Relaxed point defects in CdSb2 (I4122)

Each is one defect in a periodic cell, named by the atoms that it adds and removes. Nearby atoms may have rearranged, and its site needn't be the most stable one. Unless it was free, the lattice is the bulk crystal's, which may come from another functional.

One interstitial Cl atom (Cd16ClSb32, charge -1), relaxed in r2SCAN+rVV10:
49
Lattice="-8.6496 8.6496 0 -8.6496 -8.6496 0 -8.6496 0 10.0822" pbc="T T T"
Cd -8.55 -0.062 0.011
Cd -17.247 -0.067 0.07
Sb -12.405 -2.111 0.641
Sb -3.961 -2.136 0.633
Sb -4.677 2.145 0.615
Sb -13.272 2.31 0.634
Cl -15.456 -2.44 1.158
Cd -8.696 4.256 1.238
Cd -8.587 -4.279 1.28
Sb -10.663 -0.301 1.934
Sb -6.42 0.346 1.935
Sb -15.124 0.616 1.886
Sb -2.134 -0.399 1.96
Cd -13.052 -4.228 2.452
Cd -13.057 4.444 2.58
Sb -8.934 -2.146 3.215
Sb -8.256 2.158 3.16
Sb -16.948 2.278 3.229
Sb -9.187 6.332 3.295
Cd -12.999 0.014 3.683
Cd -4.311 -0.069 3.866
Sb -15.114 -4.683 4.424
Sb -10.783 -3.965 4.365
Sb -15.116 4.004 4.535
Sb -10.979 4.617 4.594
Cd -17.354 -0.04 4.95
Cd -8.594 0.034 5.105
Sb -12.592 -2.141 5.59
Sb -13.329 -6.481 5.689
Sb -13.304 2.128 5.671
Sb -12.714 6.481 5.85
Cd -17.332 -4.403 6.299
Cd -17.403 4.258 6.355
Sb -15.096 0.213 6.786
Sb -10.814 -0.349 6.904
Sb -19.455 -0.358 6.956
Sb -6.447 0.392 7.022
Cd -12.961 -4.272 7.504
Cd -12.965 4.223 7.679
Sb -16.97 1.936 8.04
Sb -17.602 -2.162 8.135
Sb -17.679 6.511 8.164
Sb -16.93 -6.476 8.255
Cd -13.003 -0.015 8.79
Cd -21.561 0.06 8.917
Sb -15.231 3.719 9.322
Sb -15.1 -4.608 9.416
Sb -19.346 -3.95 9.445
Sb -19.455 4.715 9.438

One interstitial Cl atom (Cd16ClSb32, charge +1), loosely relaxed in r2SCAN+rVV10:
49
Lattice="-8.6496 8.6496 0 -8.6496 -8.6496 0 -8.6496 0 10.0822" pbc="T T T"
Sb -4.025 -2.144 0.606
Sb -13.254 2.224 0.586
Sb -12.586 -2.171 0.67
Sb -4.739 2.171 0.659
Cl -15.754 -0.902 0.856
Cd -8.644 -4.276 1.29
Cd -8.74 4.291 1.306
Sb -10.735 -0.38 1.85
Sb -6.522 0.356 1.902
Sb -2.255 -0.413 2.006
Cd -13.037 -4.302 2.537
Sb -14.768 0.748 2.458
Cd -13.018 4.395 2.505
Sb -17.763 -2.226 3.217
Sb -9.022 -2.171 3.21
Sb -17.105 2.138 3.155
Sb -8.354 2.135 3.167
Cd -4.455 -0.012 3.847
Cd -12.335 0.194 4.09
Sb -15.186 -4.709 4.405
Sb -10.862 -3.964 4.413
Sb -15.184 3.91 4.38
Sb -10.93 4.679 4.476
Cd -17.338 -0.06 5.08
Cd -8.674 0.008 5.086
Sb -13.409 -6.489 5.705
Sb -12.715 -2.214 5.68
Sb -12.713 6.496 5.731
Sb -13.363 2.217 5.799
Cd -17.339 -4.264 6.266
Cd -17.358 4.319 6.276
Sb -10.855 -0.433 6.947
Sb -15.148 0.358 6.936
Sb -19.52 -0.351 6.957
Sb -6.538 0.366 6.987
Cd -12.971 -4.357 7.591
Cd -13.052 4.417 7.675
Sb -16.95 -6.4 8.154
Sb -17.712 -2.152 8.185
Sb -16.97 2.175 8.174
Sb -17.632 6.47 8.165
Cd -13.017 0.037 8.84
Cd -21.705 -0.07 8.87
Sb -15.14 -4.668 9.5
Sb -19.449 -3.969 9.486
Sb -15.196 3.965 9.502
Sb -19.458 4.731 9.45
Cd -9.334 0.283 9.873
Cd -17.247 0.015 10.027

One interstitial Cl atom (Cd16ClSb32, atomic moments summing to 0.6 μB), relaxed in r2SCAN+rVV10:
49
Lattice="-8.6496 8.6496 0 -8.6496 -8.6496 0 -8.6496 0 10.0822" pbc="T T T"
Cd -8.556 -0.099 0.032
Cd -8.667 8.614 0.059
Cl -15.613 -2.212 0.647
Sb -12.445 -2.16 0.649
Sb -3.949 -2.163 0.654
Sb -4.629 2.095 0.652
Sb -13.276 2.228 0.667
Cd -8.691 4.316 1.249
Cd -8.554 -4.253 1.289
Sb -10.695 -0.348 1.928
Sb -6.421 0.314 1.932
Sb -15.124 0.579 2.01
Sb -10.773 8.22 1.982
Cd -12.963 -4.296 2.485
Cd -13.033 4.402 2.589
Sb -8.253 2.148 3.123
Sb -8.967 -2.16 3.234
Sb -17.009 2.295 3.249
Sb -17.755 -2.29 3.313
Cd -12.928 0.037 3.738
Cd -4.299 -0.046 3.864
Sb -15.111 -4.7 4.39
Sb -10.801 -3.97 4.414
Sb -15.143 4.029 4.528
Sb -10.907 4.625 4.567
Cd -17.342 0.003 5
Cd -8.602 0.042 5.085
Sb -12.685 -2.165 5.593
Sb -13.344 -6.494 5.693
Sb -13.356 2.151 5.686
Sb -12.682 6.476 5.807
Cd -17.277 -4.402 6.31
Cd -17.377 4.284 6.389
Sb -10.903 -0.314 6.818
Sb -15.136 0.28 6.875
Sb -19.438 -0.371 6.968
Sb -6.457 0.366 7.01
Cd -12.952 -4.305 7.529
Cd -12.88 4.238 7.638
Sb -9.105 -2.055 8.07
Sb -17.02 2.003 8.146
Sb -17.607 -2.181 8.154
Sb -16.909 -6.49 8.273
Cd -13.003 -0.063 8.809
Cd -21.577 0 8.9
Sb -15.11 3.724 9.344
Sb -19.431 4.747 9.406
Sb -15.075 -4.651 9.458
Sb -19.34 -3.98 9.472
